Relaxed structures from a DFT study of Be on Ga's site at the inversion domain boundary of the type IDB* on (10-10) in GaN (P63mc)

They can include metastable forms and reference structures, such as a clean host or a free molecule. Learned potentials proposed many of the starting structures, and made any amorphous part.

A guest at one site (BeGa143N144, charge -1), relaxed in r2SCAN:
288
Lattice="9.551 0 0 0 10.3685 0 0 0 33.1744" pbc="T T T"
N 0.01 3.196 0.887
N 3.174 3.196 0.887
N 6.368 3.2 0.879
Ga 0.011 5.152 0.895
Ga 3.173 5.152 0.895
Ga 6.368 5.152 0.889
N -0.001 8.385 0.88
N 3.185 8.385 0.88
N 6.368 8.38 0.878
Ga 0.033 10.342 0.938
Ga 3.151 10.342 0.938
Ga 6.368 10.336 0.896
N 4.778 0.61 1.793
N 7.958 0.61 1.793
Ga 1.592 2.507 1.829
Ga 4.772 2.558 1.801
Ga 7.963 2.558 1.801
N 1.592 5.817 1.8
N 4.774 5.79 1.796
N 7.961 5.79 1.796
Ga 4.772 7.747 1.802
Ga 7.963 7.747 1.802
Ga 1.592 7.79 1.84
N 1.592 0.57 1.907
N 1.592 3.223 3.632
N 4.767 3.196 3.637
N 7.968 3.196 3.637
Ga 1.592 5.161 3.635
Ga 4.765 5.153 3.641
Ga 7.97 5.153 3.641
N 4.777 8.386 3.632
N 7.958 8.386 3.632
N 1.592 8.501 3.633
Be 1.592 10.334 3.633
Ga 4.73 10.345 3.64
Ga 8.005 10.345 3.64
N 0.093 0.566 4.488
N 3.091 0.566 4.488
N 6.368 0.6 4.536
Ga 0.026 2.501 4.52
Ga 3.158 2.501 4.52
Ga 6.368 2.548 4.531
N 0.004 5.816 4.546
N 3.18 5.816 4.546
N 6.368 5.789 4.547
Ga 6.368 7.744 4.534
Ga 0.035 7.787 4.518
Ga 3.149 7.787 4.518
Ga 0.024 10.341 6.33
Ga 3.16 10.341 6.33
N 0.003 3.203 6.368
N 3.181 3.203 6.368
N 6.368 3.205 6.38
Ga 0.003 5.15 6.375
Ga 3.182 5.15 6.375
Ga 6.368 5.148 6.387
N 0.002 8.392 6.384
N 3.182 8.392 6.384
N 6.368 8.389 6.383
Ga 6.368 10.336 6.376
Ga 4.77 2.568 7.245
Ga 7.965 2.567 7.245
N 1.592 0.595 7.272
N 4.764 0.589 7.254
N 7.971 0.589 7.254
Ga 1.592 2.571 7.252
N 1.592 5.774 7.274
N 4.774 5.775 7.272
N 7.962 5.775 7.272
Ga 1.592 7.76 7.256
Ga 4.77 7.76 7.252
Ga 7.965 7.76 7.252
Ga 4.771 0.649 9.193
Ga 7.964 0.649 9.193
Ga 1.592 0.651 9.201
N 1.592 2.635 9.212
N 4.774 2.632 9.206
N 7.961 2.632 9.206
Ga 1.592 5.837 9.209
Ga 4.775 5.838 9.208
Ga 7.96 5.838 9.208
N 1.592 7.817 9.216
N 4.775 7.818 9.213
N 7.96 7.818 9.213
N 0 0.024 10.106
N 3.184 0.024 10.106
N 6.368 0.026 10.097
Ga 0 3.262 10.081
Ga 3.184 3.262 10.081
Ga 6.368 3.26 10.077
N 0 5.208 10.109
N 3.184 5.208 10.109
N 6.368 5.207 10.106
Ga 0 8.448 10.084
Ga 3.184 8.448 10.084
Ga 6.368 8.449 10.082
Ga 0 0.677 11.937
Ga 3.184 0.677 11.937
Ga 6.368 0.677 11.932
N 0 2.627 11.942
N 3.184 2.627 11.942
N 6.368 2.627 11.938
Ga 0 5.861 11.94
Ga 3.184 5.861 11.94
Ga 6.368 5.861 11.939
N 0 7.811 11.943
N 3.184 7.811 11.944
N 6.368 7.812 11.941
Ga 7.959 3.264 12.85
N 1.592 0.035 12.861
N 4.777 0.035 12.859
N 7.958 0.035 12.859
Ga 1.592 3.264 12.851
Ga 4.776 3.264 12.85
N 1.592 5.219 12.863
N 4.776 5.219 12.862
N 7.959 5.219 12.862
Ga 1.592 8.449 12.852
Ga 4.776 8.449 12.851
Ga 7.959 8.449 12.851
Ga 1.592 0.675 14.694
Ga 4.776 0.675 14.693
Ga 7.959 0.675 14.693
N 1.592 2.629 14.7
N 4.776 2.629 14.7
N 7.959 2.629 14.7
Ga 1.592 5.859 14.696
Ga 4.776 5.859 14.695
Ga 7.959 5.859 14.695
N 1.592 7.813 14.701
N 4.776 7.813 14.701
N 7.959 7.813 14.701
N 0 0.037 15.62
N 3.184 0.037 15.62
N 6.368 0.037 15.62
Ga 0 3.266 15.614
Ga 3.184 3.266 15.614
Ga 6.368 3.267 15.615
N 0 5.221 15.621
N 3.184 5.221 15.621
N 6.368 5.221 15.621
Ga 0 8.451 15.615
Ga 3.184 8.451 15.615
Ga 6.368 8.451 15.615
Ga 0 0.675 17.456
Ga 3.184 0.675 17.456
Ga 6.368 0.675 17.456
N 0 2.629 17.459
N 3.184 2.629 17.459
N 6.368 2.629 17.459
Ga 0 5.859 17.457
Ga 3.184 5.859 17.457
Ga 6.368 5.859 17.457
N 0 7.813 17.459
N 3.184 7.813 17.459
N 6.368 7.813 17.459
N 1.592 0.037 18.379
N 4.776 0.037 18.38
N 7.959 0.037 18.38
Ga 1.592 3.267 18.376
Ga 4.776 3.267 18.376
Ga 7.959 3.267 18.376
N 1.592 5.221 18.38
N 4.776 5.221 18.38
N 7.959 5.221 18.38
Ga 1.592 8.452 18.376
Ga 4.776 8.452 18.376
Ga 7.959 8.452 18.376
Ga 1.592 0.673 20.221
Ga 4.776 0.673 20.221
Ga 7.959 0.673 20.221
N 1.592 2.628 20.218
N 4.776 2.628 20.218
N 7.959 2.628 20.218
Ga 1.592 5.857 20.221
Ga 4.776 5.857 20.221
Ga 7.959 5.857 20.221
N 1.592 7.813 20.218
N 4.776 7.812 20.218
N 7.959 7.812 20.218
N 0 0.037 21.139
N 3.184 0.037 21.139
N 6.368 0.037 21.139
Ga 0 3.27 21.132
Ga 3.184 3.27 21.132
Ga 6.368 3.27 21.132
N 0 5.221 21.139
N 3.184 5.221 21.139
N 6.368 5.221 21.139
Ga 0 8.455 21.132
Ga 3.184 8.455 21.132
Ga 6.368 8.455 21.132
Ga 0 0.672 22.991
Ga 3.184 0.672 22.991
Ga 6.368 0.672 22.991
N 0 2.618 22.972
N 3.184 2.618 22.972
N 6.368 2.618 22.972
Ga 0 5.856 22.991
Ga 3.184 5.856 22.991
Ga 6.368 5.856 22.991
N 0 7.802 22.973
N 3.184 7.802 22.973
N 6.368 7.802 22.973
N 1.592 0.044 23.871
N 4.776 0.044 23.872
N 7.959 0.044 23.872
Ga 1.592 3.246 23.866
Ga 4.776 3.246 23.866
Ga 7.959 3.246 23.866
N 1.592 5.228 23.87
N 4.776 5.228 23.871
N 7.959 5.228 23.871
Ga 1.592 8.431 23.866
Ga 4.776 8.431 23.866
Ga 7.959 8.431 23.866
N 1.592 3.179 25.808
N 4.776 3.179 25.809
N 7.959 3.179 25.809
Ga 1.592 5.161 25.823
Ga 4.776 5.16 25.824
Ga 7.959 5.161 25.824
N 1.592 8.363 25.808
N 4.776 8.363 25.809
N 7.959 8.363 25.809
Ga 1.592 10.345 25.825
Ga 4.776 10.345 25.826
Ga 7.959 10.345 25.826
N 0 0.606 26.708
N 3.184 0.606 26.708
N 6.368 0.606 26.71
Ga 0 2.552 26.699
Ga 3.184 2.552 26.699
Ga 6.368 2.551 26.701
N 0 5.791 26.705
N 3.184 5.791 26.705
N 6.368 5.791 26.707
Ga 0 7.736 26.699
Ga 3.184 7.736 26.699
Ga 6.368 7.737 26.7
N 0 3.19 28.539
N 3.184 3.19 28.539
N 6.368 3.189 28.541
N 0.001 8.374 28.539
N 3.184 8.374 28.539
N 6.368 8.374 28.54
Ga 0 5.141 28.556
Ga 3.184 5.141 28.556
Ga 6.368 5.14 28.558
Ga 0.001 10.325 28.56
Ga 3.183 10.325 28.56
Ga 6.368 10.325 28.564
N 1.592 0.6 29.465
N 4.774 0.599 29.467
N 7.961 0.599 29.467
Ga 1.592 2.554 29.469
Ga 4.775 2.554 29.47
Ga 7.961 2.554 29.47
N 1.592 5.785 29.459
N 4.775 5.784 29.46
N 7.96 5.784 29.46
Ga 1.592 7.74 29.469
Ga 4.775 7.74 29.469
Ga 7.96 7.74 29.469
N 1.592 3.194 31.298
N 4.773 3.193 31.3
N 7.962 3.193 31.3
Ga 1.592 5.147 31.31
Ga 4.773 5.147 31.311
Ga 7.962 5.147 31.311
N 1.592 8.379 31.297
N 4.774 8.378 31.298
N 7.961 8.378 31.298
Ga 1.592 10.333 31.322
Ga 4.768 10.332 31.324
Ga 7.967 10.332 31.324
N 0.006 0.602 32.236
N 3.178 0.602 32.236
N 6.368 0.603 32.218
Ga 0.004 2.553 32.235
Ga 3.18 2.553 32.235
Ga 6.368 2.555 32.226
N 0.001 5.788 32.218
N 3.183 5.788 32.218
N 6.368 5.788 32.215
Ga 0.003 7.744 32.234
Ga 3.181 7.744 32.234
Ga 6.368 7.743 32.225

A guest at one site (BeGa143N144, charge -1), relaxed in r2SCAN:
288
Lattice="9.551 0 0 0 10.3685 0 0 0 33.1744" pbc="T T T"
Ga 0.035 0.015 0.901
Ga 3.149 0.015 0.901
N 0.093 3.16 0.936
N 3.09 3.16 0.936
N 6.367 3.194 0.889
Ga 0.025 5.098 0.897
Ga 3.158 5.098 0.897
Ga 6.367 5.145 0.886
N 0.004 8.409 0.88
N 3.179 8.409 0.88
N 6.367 8.382 0.878
Ga 6.367 10.341 0.886
N 4.776 0.609 1.793
N 7.958 0.609 1.793
N 1.592 0.724 1.792
Be 1.591 2.554 1.792
Ga 4.729 2.567 1.785
Ga 8.005 2.567 1.785
N 1.592 5.814 1.792
N 4.766 5.787 1.788
N 7.968 5.787 1.788
Ga 4.765 7.743 1.785
Ga 7.969 7.743 1.785
Ga 1.592 7.751 1.79
N 1.592 3.161 3.516
Ga 1.592 0.013 3.585
N 4.777 3.2 3.631
N 7.957 3.2 3.631
Ga 1.592 5.099 3.596
Ga 4.772 5.15 3.625
Ga 7.962 5.15 3.625
N 1.592 8.407 3.624
N 4.774 8.381 3.629
N 7.96 8.381 3.629
Ga 4.772 10.339 3.624
Ga 7.963 10.339 3.624
N 3.184 0.605 4.545
N 6.367 0.6 4.547
N 9.55 0.605 4.545
Ga 0.033 2.559 4.478
Ga 3.15 2.559 4.478
Ga 6.367 2.552 4.521
N 0.009 5.785 4.538
N 3.174 5.785 4.538
N 6.367 5.788 4.547
Ga 0.011 7.737 4.522
Ga 3.173 7.737 4.522
Ga 6.367 7.736 4.528
N 0.005 3.199 6.359
N 3.178 3.199 6.358
N 6.367 3.199 6.377
Ga 0.003 5.142 6.374
Ga 3.18 5.142 6.373
Ga 6.367 5.143 6.383
N 0.001 8.385 6.377
N 3.182 8.385 6.377
N 6.367 8.385 6.38
Ga 0.002 10.333 6.373
Ga 3.181 10.333 6.373
Ga 6.367 10.331 6.383
Ga 1.592 2.569 7.243
Ga 4.768 2.568 7.241
Ga 7.966 2.568 7.241
N 1.592 0.587 7.273
N 4.773 0.586 7.272
N 7.961 0.586 7.272
N 1.592 5.772 7.274
N 4.773 5.771 7.272
N 7.962 5.771 7.272
Ga 1.592 7.753 7.254
Ga 4.773 7.752 7.253
Ga 7.961 7.752 7.253
Ga 1.592 0.656 9.208
Ga 4.775 0.657 9.208
Ga 7.96 0.657 9.208
N 1.592 2.637 9.206
N 4.773 2.637 9.204
N 7.961 2.637 9.204
Ga 1.592 5.838 9.21
Ga 4.774 5.837 9.209
Ga 7.96 5.837 9.209
N 1.592 7.82 9.213
N 4.775 7.819 9.211
N 7.959 7.819 9.211
N 0 0.026 10.108
N 3.183 0.026 10.108
N 6.367 0.027 10.107
Ga 0 3.264 10.082
Ga 3.183 3.264 10.082
Ga 6.367 3.264 10.078
N 0 5.21 10.109
N 3.183 5.21 10.109
N 6.367 5.21 10.107
Ga 0 8.449 10.085
Ga 3.183 8.449 10.085
Ga 6.367 8.449 10.084
Ga 0 0.678 11.942
Ga 3.183 0.678 11.942
Ga 6.367 0.679 11.941
N 0 2.629 11.941
N 3.183 2.629 11.941
N 6.367 2.629 11.938
Ga 0 5.862 11.943
Ga 3.183 5.863 11.943
Ga 6.367 5.862 11.941
N 0 7.813 11.943
N 3.184 7.813 11.943
N 6.367 7.813 11.942
N 1.592 0.036 12.863
N 4.776 0.036 12.863
N 7.959 0.036 12.863
Ga 1.592 3.265 12.853
Ga 4.776 3.265 12.852
Ga 7.959 3.265 12.852
N 1.592 5.221 12.863
N 4.776 5.22 12.863
N 7.959 5.221 12.863
Ga 1.592 8.45 12.854
Ga 4.776 8.45 12.854
Ga 7.959 8.45 12.854
Ga 1.592 0.676 14.698
Ga 4.775 0.676 14.698
Ga 7.959 0.676 14.698
N 1.592 2.63 14.701
N 4.776 2.63 14.7
N 7.959 2.63 14.7
Ga 1.592 5.86 14.699
Ga 4.775 5.86 14.698
Ga 7.959 5.86 14.698
N 1.592 7.814 14.701
N 4.775 7.814 14.701
N 7.959 7.814 14.701
N 0 0.038 15.622
N 3.184 0.037 15.622
N 6.367 0.037 15.622
Ga 0 3.267 15.617
Ga 3.184 3.267 15.617
Ga 6.367 3.267 15.617
N 0 5.222 15.622
N 3.184 5.222 15.622
N 6.367 5.222 15.622
Ga 0 8.452 15.618
Ga 3.184 8.452 15.618
Ga 6.367 8.452 15.618
Ga 0 0.675 17.46
Ga 3.184 0.675 17.46
Ga 6.367 0.675 17.46
N 0 2.629 17.46
N 3.184 2.629 17.46
N 6.367 2.629 17.46
Ga 0 5.859 17.46
Ga 3.184 5.859 17.46
Ga 6.367 5.859 17.46
N 0 7.814 17.46
N 3.184 7.814 17.46
N 6.367 7.814 17.46
N 1.592 0.037 18.381
N 4.775 0.037 18.381
N 7.959 0.037 18.381
Ga 1.592 3.268 18.379
Ga 4.775 3.268 18.379
Ga 7.959 3.268 18.379
N 1.592 5.222 18.381
N 4.775 5.222 18.381
N 7.959 5.222 18.381
Ga 1.592 8.452 18.379
Ga 4.775 8.452 18.379
Ga 7.959 8.452 18.379
Ga 1.592 0.673 20.224
Ga 4.775 0.673 20.224
Ga 7.959 0.673 20.224
N 1.592 2.628 20.219
N 4.775 2.628 20.219
N 7.959 2.628 20.219
Ga 1.592 5.857 20.224
Ga 4.775 5.857 20.224
Ga 7.959 5.857 20.224
N 1.592 7.812 20.219
N 4.775 7.812 20.219
N 7.959 7.812 20.219
N 0 0.036 21.14
N 3.184 0.036 21.14
N 6.367 0.036 21.14
Ga 0 3.27 21.136
Ga 3.184 3.27 21.136
Ga 6.367 3.27 21.136
N 0 5.22 21.141
N 3.184 5.22 21.141
N 6.367 5.22 21.14
Ga 0 8.454 21.135
Ga 3.184 8.454 21.135
Ga 6.367 8.454 21.135
Ga 0 0.671 22.994
Ga 3.184 0.671 22.994
Ga 6.367 0.671 22.994
N -0.001 2.617 22.974
N 3.184 2.617 22.974
N 6.367 2.617 22.974
Ga 0 5.855 22.995
Ga 3.184 5.855 22.995
Ga 6.367 5.855 22.994
N 0 7.801 22.973
N 3.184 7.801 22.973
N 6.367 7.801 22.973
N 1.592 0.043 23.871
N 4.776 0.043 23.871
N 7.959 0.043 23.871
Ga 1.592 3.245 23.87
Ga 4.776 3.245 23.871
Ga 7.958 3.245 23.871
N 1.592 5.227 23.872
N 4.776 5.227 23.873
N 7.959 5.227 23.873
Ga 1.592 8.43 23.869
Ga 4.776 8.43 23.869
Ga 7.959 8.43 23.869
N 1.592 3.178 25.811
N 4.777 3.178 25.812
N 7.958 3.178 25.812
Ga 1.592 5.16 25.827
Ga 4.776 5.16 25.828
Ga 7.959 5.16 25.828
N 1.592 8.363 25.809
N 4.776 8.363 25.809
N 7.959 8.363 25.809
Ga 1.592 10.345 25.826
Ga 4.776 10.345 25.827
Ga 7.958 10.345 25.827
N 0 0.607 26.706
N 3.184 0.607 26.706
N 6.367 0.607 26.708
Ga -0.001 2.552 26.705
Ga 3.184 2.552 26.705
Ga 6.367 2.553 26.71
N 0 5.791 26.707
N 3.184 5.791 26.707
N 6.367 5.79 26.71
Ga 0 7.736 26.701
Ga 3.184 7.736 26.701
Ga 6.367 7.736 26.703
N 0 3.191 28.542
N 3.184 3.191 28.542
N 0 8.376 28.539
N 3.184 8.376 28.539
N 6.367 8.375 28.542
N 6.367 3.189 28.552
Ga 0 5.14 28.561
Ga 3.183 5.14 28.561
Ga 6.367 5.139 28.565
Ga 0 10.327 28.559
Ga 3.184 10.327 28.559
Ga 6.367 10.327 28.562
N 1.592 0.601 29.458
N 4.775 0.602 29.461
N 7.96 0.601 29.461
Ga 1.592 2.557 29.477
Ga 4.77 2.557 29.484
Ga 7.964 2.557 29.484
N 1.592 5.787 29.46
N 4.774 5.785 29.464
N 7.96 5.785 29.464
Ga 1.592 7.741 29.469
Ga 4.774 7.74 29.47
Ga 7.96 7.74 29.47
N 1.592 3.2 31.297
N 4.764 3.193 31.316
N 7.97 3.193 31.316
Ga 1.592 5.148 31.313
Ga 4.769 5.144 31.318
Ga 7.965 5.144 31.318
N 1.592 8.38 31.297
N 4.773 8.38 31.299
N 7.961 8.38 31.299
Ga 1.592 10.336 31.312
Ga 4.77 10.336 31.315
Ga 7.965 10.336 31.315
N 0.002 0.608 32.213
N 3.182 0.608 32.213
N 6.367 0.605 32.214
Ga 6.367 2.561 32.232
N 0.002 5.788 32.227
N 3.181 5.788 32.227
N 6.367 5.789 32.215
Ga 0.002 7.743 32.234
Ga 3.181 7.744 32.234
Ga 6.367 7.742 32.221
Ga 0.025 2.566 32.276
Ga 3.158 2.566 32.276

A guest at one site (BeGa143N144, charge -1), relaxed in r2SCAN:
288
Lattice="9.551 0 0 0 10.3685 0 0 0 33.1744" pbc="T T T"
N 0 3.223 0.875
N 3.175 3.197 0.88
N 6.377 3.196 0.88
Ga 0 5.16 0.876
Ga 3.174 5.153 0.882
Ga 6.378 5.153 0.882
N 3.185 8.386 0.874
N 6.366 8.386 0.874
N 0 8.502 0.875
Be 0 10.332 0.874
Ga 3.138 10.345 0.882
Ga 6.414 10.345 0.882
N 1.499 0.568 1.731
N 8.052 0.568 1.731
N 4.776 0.602 1.778
Ga 1.567 2.506 1.77
Ga 7.985 2.506 1.77
Ga 4.776 2.552 1.78
N 1.588 5.818 1.787
N 4.776 5.79 1.789
N 7.964 5.818 1.787
Ga 4.776 7.749 1.781
Ga 1.557 7.792 1.765
Ga 7.994 7.792 1.765
N 1.59 3.196 3.615
N 4.776 3.198 3.626
N 7.962 3.196 3.615
Ga 1.59 5.153 3.61
Ga 4.776 5.151 3.622
Ga 7.962 5.152 3.61
N 1.59 8.385 3.629
N 4.776 8.382 3.628
N 7.961 8.385 3.629
Ga 1.567 10.343 3.567
Ga 4.776 10.339 3.61
Ga 7.984 10.343 3.567
N 0 0.606 4.544
N 3.173 0.6 4.526
N 6.379 0.6 4.526
Ga 3.178 2.548 4.517
Ga 6.374 2.548 4.517
Ga 0 2.552 4.522
N 0 5.786 4.544
N 3.182 5.787 4.543
N 6.37 5.787 4.543
Ga 0 7.74 4.524
Ga 3.178 7.74 4.52
Ga 6.373 7.74 4.52
N 0 3.202 6.378
N 3.183 3.2 6.373
N 6.369 3.2 6.373
Ga 0 5.146 6.38
Ga 3.183 5.145 6.379
Ga 6.369 5.145 6.379
N 0 8.385 6.38
N 3.184 8.386 6.377
N 6.368 8.386 6.377
Ga 0 10.331 6.371
Ga 3.179 10.331 6.364
Ga 6.372 10.331 6.364
Ga 4.776 2.567 7.248
N 1.592 0.587 7.271
N 4.776 0.587 7.261
N 7.959 0.587 7.271
Ga 1.592 2.568 7.252
Ga 7.96 2.568 7.252
N 1.592 5.773 7.274
N 4.776 5.772 7.272
N 7.959 5.773 7.274
Ga 1.592 7.755 7.255
Ga 4.776 7.755 7.252
Ga 7.959 7.755 7.255
Ga 1.592 0.652 9.208
Ga 4.776 0.651 9.202
Ga 7.959 0.652 9.208
N 1.592 2.634 9.211
N 4.776 2.633 9.207
N 7.959 2.634 9.211
Ga 1.592 5.837 9.211
Ga 4.776 5.838 9.21
Ga 7.959 5.837 9.211
N 1.592 7.818 9.213
N 4.776 7.819 9.211
N 7.959 7.818 9.213
N 0 0.024 10.108
N 3.185 0.024 10.106
N 6.366 0.024 10.106
Ga 0 3.262 10.085
Ga 3.185 3.262 10.084
Ga 6.367 3.262 10.084
N 0 5.208 10.109
N 3.185 5.208 10.109
N 6.367 5.208 10.109
Ga 0 8.447 10.086
Ga 3.184 8.447 10.086
Ga 6.367 8.447 10.086
Ga 0 0.677 11.943
Ga 3.185 0.677 11.942
Ga 6.367 0.677 11.942
N 0 2.627 11.942
N 3.184 2.627 11.941
N 6.367 2.627 11.941
Ga 0 5.861 11.944
Ga 3.184 5.861 11.944
Ga 6.367 5.861 11.944
N 0 7.812 11.943
N 3.184 7.811 11.943
N 6.367 7.811 11.943
N 1.593 0.035 12.862
N 4.776 0.035 12.863
N 7.959 0.035 12.862
Ga 1.592 3.264 12.855
Ga 4.776 3.264 12.855
Ga 7.959 3.264 12.855
N 1.592 5.219 12.863
N 4.776 5.219 12.864
N 7.959 5.219 12.863
Ga 1.592 8.448 12.855
Ga 4.776 8.448 12.856
Ga 7.959 8.448 12.855
Ga 1.592 0.674 14.699
Ga 4.776 0.674 14.699
Ga 7.959 0.674 14.699
N 1.592 2.628 14.701
N 4.776 2.628 14.701
N 7.959 2.628 14.701
Ga 1.592 5.859 14.7
Ga 4.776 5.859 14.7
Ga 7.959 5.859 14.7
N 1.592 7.813 14.702
N 4.776 7.813 14.702
N 7.959 7.813 14.702
N 0 0.036 15.622
N 3.184 0.036 15.622
N 6.368 0.036 15.622
Ga 0 3.266 15.619
Ga 3.184 3.266 15.619
Ga 6.368 3.266 15.619
N 0 5.22 15.622
N 3.184 5.22 15.622
N 6.368 5.22 15.622
Ga 0 8.451 15.619
Ga 3.184 8.451 15.619
Ga 6.368 8.451 15.619
Ga 0 0.674 17.461
Ga 3.184 0.674 17.461
Ga 6.368 0.674 17.461
N 0 2.628 17.46
N 3.184 2.628 17.46
N 6.368 2.628 17.46
Ga 0 5.858 17.461
Ga 3.184 5.858 17.461
Ga 6.368 5.858 17.461
N 0 7.813 17.461
N 3.184 7.813 17.461
N 6.368 7.813 17.461
N 1.592 0.037 18.382
N 4.776 0.037 18.382
N 7.96 0.037 18.382
Ga 1.592 3.267 18.381
Ga 4.776 3.267 18.381
Ga 7.96 3.267 18.381
N 1.592 5.221 18.381
N 4.776 5.221 18.381
N 7.96 5.221 18.381
Ga 1.592 8.451 18.381
Ga 4.776 8.451 18.381
Ga 7.96 8.451 18.381
Ga 1.592 0.672 20.226
Ga 4.776 0.672 20.226
Ga 7.959 0.672 20.226
N 1.592 2.627 20.219
N 4.776 2.627 20.219
N 7.959 2.627 20.219
Ga 1.592 5.856 20.225
Ga 4.776 5.856 20.225
Ga 7.959 5.856 20.225
N 1.592 7.812 20.22
N 4.776 7.812 20.22
N 7.959 7.812 20.22
N 0 0.036 21.141
N 3.184 0.036 21.142
N 6.368 0.036 21.142
Ga 0 3.269 21.137
Ga 3.184 3.269 21.137
Ga 6.368 3.269 21.137
N 0 5.22 21.14
N 3.184 5.22 21.141
N 6.368 5.22 21.141
Ga 0 8.454 21.137
Ga 3.184 8.454 21.137
Ga 6.368 8.454 21.137
Ga 0 0.671 22.996
Ga 3.184 0.671 22.997
Ga 6.367 0.671 22.997
N 0 2.617 22.974
N 3.184 2.617 22.974
N 6.367 2.617 22.974
Ga 0 5.856 22.995
Ga 3.184 5.856 22.995
Ga 6.367 5.856 22.995
N 0 7.801 22.974
N 3.184 7.802 22.975
N 6.367 7.802 22.975
N 1.592 0.043 23.874
N 4.776 0.044 23.877
N 7.96 0.043 23.874
Ga 1.592 3.245 23.87
Ga 4.776 3.245 23.872
Ga 7.96 3.245 23.87
N 1.592 5.227 23.871
N 4.776 5.227 23.873
N 7.96 5.227 23.871
Ga 1.592 8.43 23.871
Ga 4.776 8.431 23.872
Ga 7.96 8.43 23.871
N 1.592 3.178 25.81
N 4.776 3.177 25.812
N 7.96 3.178 25.81
Ga 1.592 5.16 25.827
Ga 4.776 5.16 25.829
Ga 7.96 5.16 25.827
N 1.592 8.362 25.81
N 4.776 8.362 25.811
N 7.96 8.362 25.81
Ga 1.592 10.344 25.831
Ga 4.776 10.344 25.835
Ga 7.96 10.344 25.831
N 0 0.606 26.712
N 3.182 0.606 26.714
N 6.37 0.606 26.714
Ga 0 2.551 26.704
Ga 3.183 2.551 26.705
Ga 6.369 2.551 26.705
N 0 5.791 26.706
N 3.184 5.791 26.707
N 6.368 5.791 26.707
Ga 0 7.737 26.704
Ga 3.183 7.737 26.704
Ga 6.369 7.737 26.704
N 0 3.192 28.54
N 3.182 3.191 28.542
N 6.37 3.191 28.542
N 0 8.376 28.54
N 3.182 8.376 28.541
N 6.37 8.376 28.541
Ga 0 5.142 28.559
Ga 3.182 5.141 28.56
Ga 6.37 5.141 28.56
Ga 0 10.328 28.571
Ga 3.177 10.327 28.573
Ga 6.375 10.327 28.573
N 1.587 0.601 29.48
N 4.776 0.602 29.461
N 7.965 0.601 29.48
Ga 1.588 2.553 29.476
Ga 4.776 2.555 29.467
Ga 7.963 2.553 29.476
N 1.591 5.787 29.461
N 4.776 5.787 29.457
N 7.961 5.787 29.461
Ga 1.589 7.744 29.475
Ga 4.776 7.743 29.466
Ga 7.962 7.744 29.475
N 1.582 3.195 31.304
N 4.776 3.199 31.296
N 7.969 3.195 31.304
Ga 1.581 5.151 31.313
Ga 4.776 5.15 31.307
Ga 7.97 5.151 31.313
N 1.593 8.384 31.297
N 4.776 8.38 31.295
N 7.959 8.384 31.297
Ga 4.776 10.335 31.314
Ga 1.559 10.341 31.357
Ga 7.993 10.341 31.357
N 3.186 0.61 32.211
N 6.366 0.61 32.211
Ga 0 2.507 32.248
Ga 3.18 2.558 32.219
Ga 6.371 2.558 32.219
N 0 5.817 32.217
N 3.183 5.79 32.212
N 6.369 5.79 32.212
Ga 3.18 7.747 32.219
Ga 6.371 7.747 32.219
N 0 0.569 32.325
Ga 0 7.79 32.258
